Relaxed structures from a DFT study of the reaction N-Zr(NMe2)3* + NH3 → N-Zr(NH2)(NMe2)2* + HNMe2 (co-reactant's ligand exchange; following N-H* + Zr(NMe2)4 → N-Zr(NMe2)3* + HNMe2; the grafted Zr is bonded to one NH and one NH2 of the surface) on β-Si3N4(0001) with 6.0 NH2 and 6.0 NH per nm²

They can include metastable forms and reference structures, such as a clean host or a free molecule. Learned potentials proposed many of the starting structures, and made any amorphous part.

A slab (C4H58N72Si45Zr), relaxed in r2SCAN+rVV10 with the first 60 atoms held:
180
Lattice="13.1581 0 0 -6.5791 11.3953 0 0 0 27.5" pbc="T T F"
H 10.907 0.976 6
H 6.859 1.361 6
H 1.971 1.461 6
H 4.328 4.775 6
H 0.28 5.159 6
H 8.55 5.26 6
H -2.251 8.573 6
H 6.859 8.958 6
H 1.971 9.058 6
H 4.546 1.866 6.36
H -0.657 2.727 6.36
H 9.269 3.005 6.359
H -2.033 5.664 6.36
H 5.922 6.525 6.36
H 2.689 6.803 6.359
H 4.546 9.463 6.36
H -0.657 10.323 6.36
H -3.89 10.602 6.359
N 8.772 0 7.197
Si 10.487 0.212 7.197
Si 7.731 1.379 7.197
Si 1.52 2.207 7.197
N -0.203 2.392 7.197
N 4.609 2.426 7.197
N 8.752 2.779 7.197
N 2.193 3.798 7.197
Si 3.908 4.011 7.197
Si 1.152 5.177 7.197
Si 8.099 6.006 7.197
N -1.97 6.225 7.197
N 6.376 6.191 7.197
N 2.173 6.577 7.197
N -4.386 7.597 7.197
Si -2.672 7.809 7.197
Si 7.731 8.975 7.197
Si 1.52 9.804 7.197
N -0.203 9.989 7.197
N 4.609 10.023 7.197
N -4.406 10.375 7.197
N 4.386 0 8.649
N 10.985 1.02 8.649
N 1.97 1.372 8.649
N 6.783 1.406 8.649
Si 5.059 1.591 8.649
Si -1.152 2.42 8.649
Si 9.251 3.586 8.649
N -2.193 3.799 8.649
N 4.406 4.818 8.649
N 0.203 5.205 8.649
N 8.549 5.171 8.649
Si -1.52 5.389 8.649
Si 5.427 6.218 8.649
Si 2.672 7.384 8.649
N 4.386 7.597 8.649
N -2.173 8.617 8.649
N 1.97 8.969 8.649
N 6.782 9.003 8.649
Si 5.059 9.188 8.649
Si -1.152 10.017 8.649
Si -3.908 11.183 8.649
N 8.772 -0.001 10.125
Si 10.492 0.199 10.101
Si 7.741 1.388 10.1
Si 1.508 2.213 10.091
N -0.217 2.387 10.093
N 4.612 2.414 10.097
N 8.758 2.794 10.095
N 2.191 3.801 10.134
Si 3.912 4.004 10.1
Si 1.157 5.194 10.108
Si 8.085 6.009 10.101
N -1.959 6.209 10.099
N 6.36 6.193 10.092
N 2.18 6.594 10.096
N -4.386 7.599 10.129
Si -2.665 7.794 10.103
Si 7.737 8.988 10.104
Si 1.508 9.804 10.102
N -0.217 9.986 10.094
N 4.619 10.011 10.095
N -4.399 10.391 10.097
N 1.975 1.384 11.541
Si 5.077 1.578 11.547
Si -1.169 2.401 11.549
N 4.399 4.814 11.547
N 10.98 1.003 11.555
N 6.796 1.405 11.553
Si 9.246 3.608 11.555
N 0.222 5.213 11.563
N 8.537 5.182 11.555
Si -1.496 5.385 11.565
Si 5.414 6.215 11.552
Si 2.666 7.402 11.561
N -2.17 8.597 11.558
N 1.952 8.976 11.557
N 6.799 9.027 11.561
Si 5.077 9.192 11.562
Si -1.161 9.997 11.553
Si -3.906 11.196 11.556
N -2.188 11.387 11.645
N -2.19 3.796 11.655
N 4.386 7.605 11.651
N -0.151 2.386 12.923
N 4.571 2.459 12.918
N 8.739 2.736 12.936
N 6.429 6.235 12.925
N -2.006 6.251 12.948
N 2.164 6.534 12.944
N -0.157 10.007 12.937
N 4.57 10.063 12.944
Si 10.476 0.238 13.03
Si 7.73 1.363 13.011
Si 1.543 2.23 12.974
Si 3.927 4.04 13.023
Si 8.122 6.021 13.017
Si -2.673 7.823 13.027
Si 7.726 8.974 13.027
Si 1.538 9.801 13.024
N -4.412 10.352 12.955
Si 1.126 5.179 13.058
N 2.212 3.807 13.21
N -4.38 7.612 13.183
N 2.187 11.392 13.174
H 9.5 2.679 13.614
H -0.515 3.039 13.617
H -2.41 5.623 13.641
H 2.903 6.509 13.646
H 6.084 6.904 13.612
H 4.163 9.429 13.632
H -3.659 10.298 13.64
H -0.547 10.613 13.652
H 4.759 1.95 13.771
N 10.845 1.15 14.436
N 4.396 4.902 14.422
N 8.676 5.19 14.425
N -2.234 8.726 14.44
N 6.728 8.899 14.434
N 2.092 8.98 14.436
N 6.746 1.357 14.452
N 0.279 4.987 14.512
H 5.367 5.156 14.518
N 1.882 1.536 14.554
H 8.387 4.233 14.559
H 1.776 8.035 14.602
H -1.244 8.843 14.606
H 6.053 9.634 14.584
H 1.429 0.637 14.689
H 2.874 1.387 14.706
H 11.762 1.451 14.736
H -0.509 5.593 14.691
H 6.429 2.264 14.772
H 7.191 0.882 15.227
H 10.263 0.953 15.237
H 4.001 4.5 15.273
H 8.63 5.718 15.285
H -2.691 8.388 15.278
H 7.202 8.642 15.288
H 2.101 9.525 15.286
Zr 1.155 3.631 15.922
H -0.104 6.66 16.369
H -0.002 1.135 16.513
N -0.147 2.135 16.561
H 4.871 2.418 16.646
H 3.368 1.473 16.709
N 3.083 3.563 16.828
C 3.859 2.371 17.091
H -0.9 2.318 17.213
H 4.71 4.868 17.26
N 0.475 4.925 17.397
H 3.096 5.594 17.373
C -0.073 6.258 17.381
C 3.662 4.679 17.553
H -1.093 6.29 17.8
H 0.534 6.946 17.994
H 4.004 2.216 18.172
H 3.672 4.49 18.638
H 1.047 3.469 18.807
C 0.559 4.444 18.763
H -0.44 4.339 19.219
H 1.131 5.137 19.4

A slab (C4H58N72Si45Zr), relaxed in r2SCAN+rVV10 with the first 60 atoms held:
180
Lattice="13.1581 0 0 -6.5791 11.3953 0 0 0 27.5" pbc="T T F"
H 10.907 0.976 6
H 6.859 1.361 6
H 1.971 1.461 6
H 4.328 4.775 6
H 0.28 5.159 6
H 8.55 5.26 6
H -2.251 8.573 6
H 6.859 8.958 6
H 1.971 9.058 6
H 4.546 1.866 6.36
H -0.657 2.727 6.36
H 9.269 3.005 6.359
H -2.033 5.664 6.36
H 5.922 6.525 6.36
H 2.689 6.803 6.359
H 4.546 9.463 6.36
H -0.657 10.323 6.36
H -3.89 10.602 6.359
N 8.772 0 7.197
Si 10.487 0.212 7.197
Si 7.731 1.379 7.197
Si 1.52 2.207 7.197
N -0.203 2.392 7.197
N 4.609 2.426 7.197
N 8.752 2.779 7.197
N 2.193 3.798 7.197
Si 3.908 4.011 7.197
Si 1.152 5.177 7.197
Si 8.099 6.006 7.197
N -1.97 6.225 7.197
N 6.376 6.191 7.197
N 2.173 6.577 7.197
N -4.386 7.597 7.197
Si -2.672 7.809 7.197
Si 7.731 8.975 7.197
Si 1.52 9.804 7.197
N -0.203 9.989 7.197
N 4.609 10.023 7.197
N -4.406 10.375 7.197
N 4.386 0 8.649
N 10.985 1.02 8.649
N 1.97 1.372 8.649
N 6.783 1.406 8.649
Si 5.059 1.591 8.649
Si -1.152 2.42 8.649
Si 9.251 3.586 8.649
N -2.193 3.799 8.649
N 4.406 4.818 8.649
N 0.203 5.205 8.649
N 8.549 5.171 8.649
Si -1.52 5.389 8.649
Si 5.427 6.218 8.649
Si 2.672 7.384 8.649
N 4.386 7.597 8.649
N -2.173 8.617 8.649
N 1.97 8.969 8.649
N 6.782 9.003 8.649
Si 5.059 9.188 8.649
Si -1.152 10.017 8.649
Si -3.908 11.183 8.649
Si 10.492 0.198 10.1
Si 7.741 1.388 10.099
Si 1.509 2.213 10.093
N -0.217 2.386 10.093
N 4.611 2.414 10.095
N 8.758 2.795 10.096
N 2.192 3.8 10.121
Si 3.91 4.005 10.097
Si 1.157 5.192 10.107
Si 8.086 6.01 10.101
N -1.961 6.209 10.099
N 6.362 6.197 10.093
N 2.18 6.593 10.098
N -4.387 7.599 10.129
Si -2.666 7.794 10.102
Si 7.736 8.988 10.104
Si 1.507 9.804 10.101
N -0.218 9.986 10.094
N 4.619 10.01 10.096
N -4.399 10.39 10.098
N 2.193 11.394 10.123
N 1.972 1.382 11.545
Si 5.076 1.578 11.543
Si -1.167 2.401 11.549
N 4.405 4.817 11.54
N 10.978 1.005 11.553
N 6.794 1.402 11.55
Si 9.247 3.609 11.556
N 0.22 5.212 11.561
N 8.538 5.184 11.556
Si -1.494 5.386 11.565
Si 5.417 6.216 11.554
Si 2.661 7.399 11.566
N -2.175 8.6 11.556
N 1.952 8.976 11.557
N 6.797 9.026 11.563
Si 5.074 9.192 11.564
Si -1.164 9.998 11.552
Si -3.909 11.197 11.559
N -2.191 11.388 11.646
N -2.19 3.796 11.659
N 4.383 7.604 11.66
N -0.152 2.379 12.928
N 4.585 2.466 12.914
N 8.733 2.74 12.936
N 6.427 6.22 12.934
N -2 6.258 12.946
N -0.162 10.004 12.938
N 4.567 10.066 12.946
Si 10.468 0.24 13.024
Si 7.725 1.365 13.008
Si 1.547 2.241 12.977
Si 3.92 4.037 13.005
Si 8.123 6.019 13.019
N 2.147 6.542 12.954
Si -2.675 7.825 13.024
Si 7.724 8.976 13.029
Si 1.534 9.802 13.021
N -4.418 10.358 12.962
N 2.217 3.812 13.129
Si 1.129 5.166 13.055
N -4.383 7.613 13.183
N 2.18 11.393 13.17
H 9.496 2.675 13.613
H -0.517 3.048 13.605
H 6.079 6.886 13.623
H 4.156 9.433 13.631
H -3.662 10.302 13.645
H -2.381 5.631 13.652
H 2.89 6.514 13.651
H -0.551 10.612 13.652
H 4.762 1.949 13.764
N 10.824 1.162 14.429
N 4.36 4.883 14.427
N 8.69 5.195 14.429
N -2.24 8.727 14.44
N 6.724 8.896 14.436
N 2.091 8.988 14.438
N 6.744 1.36 14.455
N 0.273 4.968 14.513
N 1.902 1.607 14.581
H 8.399 4.238 14.569
H 5.329 5.117 14.581
H 1.769 8.046 14.608
H -1.25 8.842 14.609
H 6.05 9.634 14.58
H 1.529 0.675 14.737
H 11.749 1.429 14.738
H -0.429 5.671 14.712
H 2.898 1.558 14.77
H 6.432 2.27 14.77
H 7.204 0.893 15.226
H 10.25 0.939 15.23
H 3.887 4.55 15.26
H 8.645 5.729 15.285
H -2.701 8.389 15.275
H 7.206 8.657 15.291
H 2.096 9.541 15.282
Zr 0.923 3.605 16.05
H -1.819 4.464 16.137
H 0.008 0.91 16.265
N -0.144 1.867 16.551
N 2.761 3.883 16.988
H 2.631 5.98 17.013
H 4.597 2.834 17.138
C -1.58 4.817 17.145
H 4.286 5.361 17.127
H -1.857 5.884 17.195
H 3.133 1.834 17.258
H -0.87 1.875 17.256
C 3.244 5.176 17.431
C 3.562 2.804 17.523
N -0.184 4.609 17.465
H -2.242 4.279 17.844
H 3.214 5.263 18.527
H 3.627 2.847 18.621
C 0.093 4.935 18.84
H 1.129 4.707 19.088
H -0.085 6.002 19.052
H -0.55 4.363 19.529

A slab (C4H58N72Si45Zr), relaxed in r2SCAN+rVV10 with the first 60 atoms held:
180
Lattice="13.1581 0 0 -6.5791 11.3953 0 0 0 27.5" pbc="T T F"
H 10.907 0.976 6
H 6.859 1.361 6
H 1.971 1.461 6
H 4.328 4.775 6
H 0.28 5.159 6
H 8.55 5.26 6
H -2.251 8.573 6
H 6.859 8.958 6
H 1.971 9.058 6
H 4.546 1.866 6.36
H -0.657 2.727 6.36
H 9.268 3.005 6.359
H -2.033 5.664 6.36
H 5.922 6.525 6.36
H 2.69 6.803 6.359
H 4.546 9.463 6.36
H -0.657 10.323 6.36
H -3.89 10.602 6.359
N 8.772 0 7.197
Si 10.487 0.212 7.197
Si 7.731 1.378 7.197
Si 1.52 2.207 7.197
N -0.203 2.392 7.197
N 4.609 2.426 7.197
N 8.752 2.779 7.197
N 2.193 3.798 7.197
Si 3.908 4.011 7.197
Si 1.152 5.177 7.197
Si 8.099 6.006 7.197
N -1.97 6.225 7.197
N 6.376 6.19 7.197
N 2.173 6.577 7.197
N -4.386 7.597 7.197
Si -2.672 7.809 7.197
Si 7.731 8.975 7.197
Si 1.52 9.804 7.197
N -0.203 9.989 7.197
N 4.609 10.023 7.197
N -4.406 10.375 7.197
N 4.386 0 8.649
N 10.985 1.02 8.649
N 1.97 1.372 8.649
N 6.782 1.406 8.649
Si 5.059 1.591 8.649
Si -1.152 2.42 8.649
Si 9.251 3.586 8.649
N -2.193 3.798 8.649
N 4.406 4.818 8.649
N 0.203 5.205 8.649
N 8.549 5.171 8.649
Si -1.52 5.39 8.649
Si 5.427 6.218 8.649
Si 2.672 7.384 8.649
N 4.386 7.597 8.649
N -2.173 8.617 8.649
N 1.97 8.969 8.649
N 6.782 9.003 8.649
Si 5.059 9.188 8.649
Si -1.152 10.017 8.649
Si -3.908 11.183 8.649
Si 10.491 0.198 10.099
Si 7.74 1.389 10.101
Si 1.507 2.212 10.094
N -0.218 2.389 10.091
N 4.614 2.413 10.098
N 8.757 2.795 10.096
N 2.193 3.8 10.132
Si 3.913 4.003 10.103
Si 1.158 5.192 10.108
Si 8.085 6.009 10.101
N -1.957 6.212 10.099
N 6.36 6.192 10.093
N 2.18 6.592 10.097
N -4.386 7.599 10.129
Si -2.664 7.796 10.103
Si 7.737 8.988 10.104
Si 1.507 9.803 10.103
N -0.218 9.988 10.095
N 4.618 10.01 10.095
N -4.398 10.39 10.097
N 2.193 11.394 10.126
N 1.962 1.379 11.547
Si -1.176 2.41 11.541
N 10.981 1.005 11.55
N 6.797 1.407 11.555
Si 5.078 1.581 11.551
Si 9.244 3.61 11.555
N -2.195 3.803 11.648
N 4.405 4.808 11.552
N 0.224 5.209 11.563
N 8.535 5.183 11.556
Si -1.493 5.39 11.565
Si 5.417 6.212 11.555
Si 2.664 7.399 11.562
N -2.172 8.601 11.557
N 1.952 8.975 11.558
N 6.798 9.025 11.56
Si 5.076 9.187 11.559
Si -1.162 10 11.555
Si -3.909 11.196 11.558
N -2.19 11.391 11.65
N 4.385 7.6 11.651
N -0.168 2.412 12.916
N 4.573 2.461 12.925
N 8.744 2.735 12.937
N 6.433 6.239 12.927
N -1.993 6.261 12.947
N 2.164 6.529 12.945
N -0.157 10.011 12.937
N 4.565 10.057 12.938
Si 10.476 0.233 13.019
Si 7.729 1.365 13.015
Si 1.522 2.226 12.98
Si 3.92 4.04 13.03
Si 8.126 6.021 13.019
Si -2.671 7.827 13.027
Si 7.726 8.973 13.026
Si 1.538 9.802 13.024
N -4.414 10.349 12.953
Si 1.13 5.17 13.058
N 8.768 -0.001 13.181
N 2.21 3.792 13.195
N -4.378 7.612 13.184
H 9.5 2.687 13.62
H -0.517 3.088 13.595
H 2.908 6.498 13.642
H 6.092 6.917 13.608
H 4.153 9.424 13.624
H -3.667 10.303 13.645
H -0.536 10.63 13.648
H -2.355 5.634 13.662
H 4.625 1.898 13.762
N 10.879 1.136 14.427
N 4.379 4.926 14.423
N 8.683 5.191 14.429
N -2.237 8.733 14.44
N 6.726 8.897 14.432
N 2.095 8.981 14.435
N 6.742 1.35 14.454
N 0.302 4.982 14.525
H 5.35 5.197 14.48
N 1.75 1.506 14.566
H 8.379 4.238 14.565
H 1.774 8.038 14.602
H -1.248 8.855 14.608
H 6.048 9.631 14.577
H 1.217 0.647 14.666
H 11.823 1.415 14.653
H 6.354 2.246 14.723
H 2.702 1.284 14.832
H -0.378 5.685 14.785
H 7.233 0.955 15.246
H 10.373 0.861 15.256
H 4.055 4.478 15.285
H 8.618 5.724 15.285
H -2.696 8.396 15.276
H 7.206 8.66 15.288
H 2.097 9.526 15.285
Zr 1.181 3.638 15.962
H 2.323 6.263 16.209
H 3.8 2.382 16.266
H 10.7 2.581 16.615
N 3.163 3.112 16.559
H -1.647 4.147 16.593
N -0.343 2.512 16.774
H 12.171 0.503 16.98
C -1.617 3.148 17.038
H 0.748 0.782 17.221
C 1.952 6.231 17.239
C -0.243 1.209 17.387
H 3.552 3.527 17.397
H 1.361 7.147 17.408
N 1.172 5.037 17.476
H 2.833 6.287 17.9
H -1.801 3.256 18.118
H -0.409 1.255 18.474
C 0.758 4.938 18.852
H 0.214 4.008 19.019
H 0.106 5.776 19.144
H 1.619 4.952 19.541

A slab (C4H58N72Si45Zr), relaxed in r2SCAN+rVV10 with the first 60 atoms held:
180
Lattice="13.1581 0 0 -6.5791 11.3953 0 0 0 27.5" pbc="T T F"
H 10.907 0.976 6
H 6.859 1.361 6
H 1.971 1.461 6
H 4.328 4.775 6
H 0.28 5.159 6
H 8.55 5.26 6
H -2.251 8.573 6
H 6.859 8.958 6
H 1.971 9.058 6
H 4.546 1.866 6.36
H -0.657 2.727 6.36
H 9.269 3.005 6.359
H -2.033 5.664 6.36
H 5.922 6.525 6.36
H 2.689 6.803 6.359
H 4.546 9.463 6.36
H -0.657 10.323 6.36
H -3.89 10.602 6.359
N 8.772 0 7.197
Si 10.487 0.212 7.197
Si 7.731 1.379 7.197
Si 1.52 2.207 7.197
N -0.203 2.392 7.197
N 4.609 2.426 7.197
N 8.752 2.779 7.197
N 2.193 3.798 7.197
Si 3.908 4.011 7.197
Si 1.152 5.177 7.197
Si 8.099 6.006 7.197
N -1.97 6.225 7.197
N 6.376 6.191 7.197
N 2.173 6.577 7.197
N -4.386 7.597 7.197
Si -2.672 7.809 7.197
Si 7.731 8.975 7.197
Si 1.52 9.804 7.197
N -0.203 9.989 7.197
N 4.609 10.023 7.197
N -4.406 10.375 7.197
N 4.386 0 8.649
N 10.985 1.02 8.649
N 1.97 1.372 8.649
N 6.783 1.406 8.649
Si 5.059 1.591 8.649
Si -1.152 2.42 8.649
Si 9.251 3.586 8.649
N -2.193 3.799 8.649
N 4.406 4.818 8.649
N 0.203 5.205 8.649
N 8.549 5.171 8.649
Si -1.52 5.389 8.649
Si 5.427 6.218 8.649
Si 2.672 7.384 8.649
N 4.386 7.597 8.649
N -2.173 8.617 8.649
N 1.97 8.969 8.649
N 6.782 9.003 8.649
Si 5.059 9.188 8.649
Si -1.152 10.017 8.649
Si -3.908 11.183 8.649
N 8.773 0.002 10.129
Si 10.494 0.201 10.102
Si 7.738 1.391 10.102
Si 1.506 2.208 10.102
N -0.219 2.391 10.095
N 4.62 2.414 10.095
N 8.759 2.793 10.095
N 2.194 3.798 10.126
Si 3.914 3.999 10.103
Si 1.158 5.184 10.1
Si 8.083 6.006 10.101
N -1.963 6.211 10.094
N 6.359 6.19 10.096
N 2.18 6.589 10.095
N -4.386 7.596 10.131
Si -2.666 7.797 10.101
Si 7.739 8.988 10.102
Si 1.507 9.808 10.101
N -0.218 9.988 10.095
N 4.618 10.011 10.095
N -4.398 10.39 10.095
N 0.215 5.208 11.549
Si 2.669 7.405 11.547
N 4.387 0.001 11.65
N 10.99 1.002 11.558
N 1.954 1.38 11.556
N 6.798 1.414 11.558
Si 5.078 1.588 11.557
Si -1.162 2.408 11.556
Si 9.244 3.601 11.557
N 4.405 4.802 11.557
N 8.529 5.174 11.557
Si -1.502 5.384 11.554
Si 5.412 6.204 11.557
N -2.168 8.599 11.556
N 1.962 8.983 11.555
N 6.796 9.017 11.556
Si 5.078 9.185 11.554
Si -1.164 10.005 11.556
Si -3.912 11.203 11.557
N 10.963 3.798 11.653
N 4.387 7.6 11.65
N -0.153 2.419 12.935
N 4.576 2.457 12.938
N 8.752 2.722 12.939
N -2.027 6.248 12.937
N 6.421 6.226 12.937
N 2.147 6.534 12.918
N -0.158 10.007 12.938
N 4.568 10.051 12.939
N -4.408 10.325 12.936
Si 10.48 0.228 13.022
Si 7.722 1.358 13.024
Si 1.545 2.207 13.028
Si 3.897 4.019 13.029
Si 1.136 5.158 13.024
Si 8.114 6.011 13.017
Si -2.685 7.828 13.019
Si 7.724 8.964 13.019
Si 1.535 9.804 13.02
N 2.193 3.805 13.172
N -4.388 7.599 13.184
N 2.198 11.391 13.19
H 4.175 1.829 13.634
H 9.508 2.68 13.621
H -0.513 3.064 13.634
H -2.476 5.616 13.6
H 6.087 6.904 13.621
H 4.192 9.413 13.636
H -3.665 10.306 13.632
H -0.501 10.676 13.627
H 2.668 6.807 13.739
N 10.923 1.127 14.43
N 6.726 1.286 14.433
N 2.099 1.394 14.436
N 8.678 5.175 14.422
H -0.55 5.874 14.358
N -2.245 8.723 14.429
N 6.728 8.898 14.433
N 4.441 4.711 14.52
H 5.428 4.945 14.504
N 0.196 5.179 14.458
N 2.06 8.968 14.453
H 1.779 0.455 14.614
H 11.903 1.315 14.587
H 6.06 2.029 14.589
H 8.36 4.226 14.559
H -1.267 8.922 14.581
H 6.091 9.668 14.583
H 1.547 8.14 14.73
H 3.947 5.523 14.866
H 2.142 9.587 15.25
H 10.461 0.845 15.283
H 7.213 1.042 15.284
H 2.141 1.963 15.276
H 8.628 5.708 15.279
H -2.698 8.425 15.281
H 7.234 8.675 15.279
H 10.812 3.995 15.864
H 3.269 3.76 16.143
Zr 0.745 4.769 16.404
N 2.45 3.677 16.748
H 0.116 8.456 16.728
H -0.951 7.048 16.798
C 10.914 3.785 16.93
H 10.568 2.753 17.099
N 1.059 6.627 17.258
C -0.081 7.517 17.273
N -0.88 3.962 17.364
H 2.535 8.139 17.368
H 2.685 3.091 17.539
H 10.221 4.447 17.477
H 3.055 6.519 17.867
C 2.217 7.217 17.884
H -0.378 7.792 18.298
C -0.7 3.681 18.772
H 2.023 7.49 18.933
H -0.916 2.628 19.01
H 0.334 3.877 19.081
H -1.351 4.304 19.404
